Relaxed structures: MoV3Se8

One point defect at a time was put into MoV3Se8: V vacancy (site 1 of 3); B interstitial. The perfect cell has 24 atoms. Its lattice was held, and the atoms relaxed.

MoV3Se8 (Pm), spin-polarized, relaxed in r2SCAN+rVV10:
{"group": "Pm", "cell": {"a": 5.784, "b": 3.323, "c": 12.893, "beta": 98.65}, "sites": [["Mo", "1a", 0.9995, 0, 0.4998], ["Se", "1a", 0.2962, 0, 0.3742], ["Se", "1a", 0.3804, 0, 0.6251], ["Se", "1a", 0.7911, 0, 0.8764], ["Se", "1a", 0.8743, 0, 0.1246], ["Se", "1b", 0.2909, 0.5, 0.8761], ["Se", "1b", 0.3741, 0.5, 0.1243], ["Se", "1b", 0.7868, 0.5, 0.3726], ["Se", "1b", 0.8721, 0.5, 0.6269], ["V", "1a", 0.4996, 0, 0.0005], ["V", "1b", 0.4976, 0.5, 0.4997], ["V", "1b", 0.9996, 0.5, 0.0006]]}

MoV3Se8 (Pm), spin-polarized, relaxed in rVV10:
{"group": "Pm", "cell": {"a": 5.862, "b": 3.375, "c": 12.806, "beta": 98.81}, "sites": [["Mo", "1b", 0.9998, 0.5, 0.4999], ["Se", "1a", 0.2903, 0, 0.8733], ["Se", "1a", 0.3747, 0, 0.1267], ["Se", "1a", 0.7839, 0, 0.3699], ["Se", "1a", 0.871, 0, 0.6298], ["Se", "1b", 0.2966, 0.5, 0.3721], ["Se", "1b", 0.3819, 0.5, 0.6273], ["Se", "1b", 0.7903, 0.5, 0.8738], ["Se", "1b", 0.8752, 0.5, 0.127], ["V", "1a", 0.4994, 0, 0.5], ["V", "1a", 0.9996, 0, 0.0005], ["V", "1b", 0.4996, 0.5, 0.0005]]}

A neutral V vacancy (site 1 of 3) in MoV3Se8 (Pm), 24-atom cell, spin-polarized, relaxed in r2SCAN+rVV10:
23
Lattice="0 6.6451 0 5.7842 -3.3225 0.0003 -3.8443 0 -12.7464" pbc="T T T"
Se -3.086 1.331 -11.578
Se 0.056 0.094 -11.258
Se -0.515 3.393 -11.023
Se -2.57 4.593 -11.033
Se 1.963 -0.007 -7.959
Se 1.964 3.327 -7.966
Se -0.988 1.662 -7.936
Se -0.974 4.998 -7.92
V -1.907 0.006 -6.332
Mo 0.982 1.666 -6.343
V -1.9 3.329 -6.339
Mo 0.985 4.982 -6.33
Se 1.967 0.005 -4.72
Se -0.979 1.667 -4.743
Se 1.965 3.322 -4.71
Se -0.978 4.991 -4.734
Se 1.073 1.854 -1.789
Se 3.885 0.048 -1.656
Se 3.977 3.385 -1.419
Se 0.973 5.097 -1.446
V 2.917 -1.615 -0.1
V 2.813 1.677 -0.107
V 0.038 3.271 -0.09

A neutral V vacancy (site 1 of 3) in MoV3Se8 (Pm), 24-atom cell, spin-polarized, relaxed in rVV10:
23
Lattice="0 6.7503 0 5.8623 -3.3751 0.0013 -3.8986 0 -12.6556" pbc="T T T"
Se -3.055 1.465 -11.263
Se 0.06 0.089 -11.155
Se -0.465 3.461 -10.921
Se -2.611 4.712 -10.94
Se 1.992 -0.007 -7.953
Se 1.992 3.378 -7.968
Se -1.014 1.686 -7.925
Se -1 5.082 -7.9
V 3.907 -3.366 -6.304
Mo 0.984 1.696 -6.316
V -1.944 3.38 -6.316
Mo 0.991 5.056 -6.302
Se 1.997 0.004 -4.67
Se -1.008 1.694 -4.696
Se 1.992 3.373 -4.655
Se -1.006 5.07 -4.689
Se 1.068 1.835 -1.796
Se 3.935 0.032 -1.666
Se 4.017 3.405 -1.43
Se 0.966 5.15 -1.445
V 2.958 -1.656 -0.1
V 2.831 1.707 -0.105
V 0.068 3.294 -0.096

A neutral B interstitial in MoV3Se8 (Pm), 24-atom cell, spin-polarized, relaxed in r2SCAN+rVV10 (doubtful):
25
Lattice="0 6.6451 0 5.7842 -3.3225 0.0003 -3.8443 0 -12.7464" pbc="T T T"
V 1.906 -0.021 -12.651
V -0.988 1.636 -12.65
V 1.885 3.302 -12.639
V -0.988 4.967 -12.65
Se -0.044 -0.021 -11.069
Se -2.925 1.63 -11.101
Se -0.015 3.302 -11.078
Se -2.925 4.973 -11.101
Se 1.917 -0.021 -8.022
Se -1.029 1.64 -8.001
Se 1.917 3.302 -8.021
Se -1.029 4.963 -8.001
V 3.839 -0.021 -6.406
Mo 0.928 1.639 -6.41
V 3.84 3.302 -6.407
Mo 0.928 4.964 -6.41
Se 1.917 -0.021 -4.787
Se -1.029 1.642 -4.804
Se 1.916 3.302 -4.795
Se -1.029 4.961 -4.804
Se 0.905 1.624 -1.655
Se 3.849 3.302 -1.664
Se 0.905 4.98 -1.655
Se 3.795 -0.021 -1.461
B 1.907 3.302 -1.141

A neutral B interstitial in MoV3Se8 (Pm), 24-atom cell, spin-polarized, relaxed in rVV10:
25
Lattice="0 6.7503 0 5.8623 -3.3751 0.0013 -3.8986 0 -12.6556" pbc="T T T"
V 1.915 -0.021 -12.57
V -1.01 1.666 -12.57
V 1.916 3.354 -12.57
V -1.01 5.042 -12.57
Se -0.035 -0.021 -10.963
Se -2.977 1.648 -10.999
Se -0.014 3.354 -10.988
Se -2.977 5.06 -10.999
Se 1.958 -0.021 -7.993
Se -1.047 1.668 -7.964
Se 1.954 3.354 -7.993
Se -1.047 5.04 -7.964
Mo 0.941 1.662 -6.358
V 3.884 3.354 -6.355
Mo 0.941 5.046 -6.358
V 3.88 -0.021 -6.347
Se 1.956 -0.021 -4.709
Se -1.047 1.667 -4.737
Se 1.956 3.354 -4.725
Se -1.047 5.042 -4.737
Se 0.915 1.638 -1.675
Se 3.898 3.354 -1.67
Se 0.915 5.07 -1.675
Se 3.865 -0.021 -1.501
B 1.91 3.354 -1.101
